Relaxed crystal structures

Cu3(SeO3)2Cl2 (C2/m), relaxed in r2SCAN+rVV10:
{"group": "C2/m", "cell": {"a": 8.958, "b": 6.164, "c": 7.545, "beta": 110.69}, "sites": [["Cu", "2a", 0, 0, 0], ["Cu", "4i", 0.4159, 0, 0.1649], ["Se", "4i", 0.16, 0, 0.7352], ["Cl", "4i", 0.2903, 0, 0.3721], ["O", "4i", 0.3538, 0, 0.8675], ["O", "8j", 0.082, 0.1913, 0.8522]]}

Cu2O(SeO3) (C2/m), relaxed in r2SCAN+rVV10:
{"group": "C2/m", "cell": {"a": 8.943, "b": 6.535, "c": 8.113, "beta": 123.52}, "sites": [["Cu", "4e", 0.25, 0.25, 0], ["Cu", "4i", 0.0775, 0, 0.2146], ["Se", "4i", 0.1522, 0.5, 0.3267], ["O", "4i", 0.1603, 0, 0.0129], ["O", "4i", 0.1881, 0.5, 0.5532], ["O", "8j", 1.0068, 0.297, 0.2142]]}

Cu3O2(ClO4)2 (R-3m), relaxed in r2SCAN+rVV10:
{"group": "R-3m", "cell": {"a": 6.22, "c": 17.575}, "sites": [["Cu", "9e", 0.5, 0, 0], ["Cl", "6c", 0, 0, 0.1912], ["O", "6c", 0, 0, 0.3582], ["O", "6c", 0, 0, 0.1102], ["O", "18h", 0.5385, 0.4615, 0.1142]]}

Cu5O6 (C2/m), relaxed in r2SCAN+rVV10:
{"group": "C2/m", "cell": {"a": 16.323, "b": 2.816, "c": 5.09, "beta": 103.4}, "sites": [["Cu", "2a", 0, 0, 0], ["Cu", "4i", 0.0921, 0.5, 0.5603], ["Cu", "4i", 0.1763, 0, 0.1197], ["O", "4i", -0.0023, 0.5, 0.2551], ["O", "4i", 0.1712, 0.5, 0.3524], ["O", "4i", 0.1769, 0.5, 0.8751]]}

Cu7O8 (P-1), relaxed in r2SCAN+rVV10:
{"group": "P-1", "cell": {"a": 7.116, "b": 4.435, "c": 5.531, "alpha": 73.27, "beta": 73.66, "gamma": 92.18}, "sites": [["Cu", "1d", 0.5, 0, 0], ["Cu", "2i", 0.2292, 0.4888, -0.0061], ["Cu", "2i", 0.8769, 0.2504, 0.513], ["Cu", "2i", 0.3759, 0.2477, 0.4944], ["O", "2i", 0.7771, 0.1398, 0.277], ["O", "2i", 0.0313, 0.6005, 0.2544], ["O", "2i", 0.2819, 0.1118, 0.2415], ["O", "2i", 0.5475, 0.6234, 0.2424]]}

Cu5O2(SeO3)2Cl2 (P-1), relaxed in r2SCAN+rVV10:
{"group": "P-1", "cell": {"a": 5.469, "b": 8.917, "c": 5.966, "alpha": 74.86, "beta": 82.63, "gamma": 119.1}, "sites": [["Cu", "1d", 0.5, 0, 0], ["Cu", "2i", 0.3714, 0.3642, 0.8673], ["Cu", "2i", 0.9873, -0.0045, 0.2434], ["Se", "2i", 0.6356, 0.259, 0.3054], ["Cl", "2i", 0.1317, 0.3546, 0.5885], ["O", "2i", 0.2875, 0.1191, 0.9301], ["O", "2i", 0.2698, 0.0803, 0.4272], ["O", "2i", 0.7589, 0.1744, 0.1305], ["O", "2i", 0.6131, 0.4195, 0.0856]]}

Cu5O2(SeO3)2Cl2 (P-1), relaxed in r2SCAN:
{"group": "P-1", "cell": {"a": 5.515, "b": 8.914, "c": 6.038, "alpha": 75.74, "beta": 83, "gamma": 118.12}, "sites": [["Cu", "1d", 0.5, 0, 0], ["Cu", "2i", 0.3597, 0.3577, 0.8784], ["Cu", "2i", 0.9863, 0.9943, 0.2446], ["Se", "2i", 0.618, 0.2538, 0.3145], ["Cl", "2i", 0.1245, 0.3499, 0.6033], ["O", "2i", 0.2775, 0.1143, 0.9387], ["O", "2i", 0.2631, 0.0805, 0.4293], ["O", "2i", 0.7423, 0.1683, 0.1426], ["O", "2i", 0.5913, 0.4111, 0.0998]]}
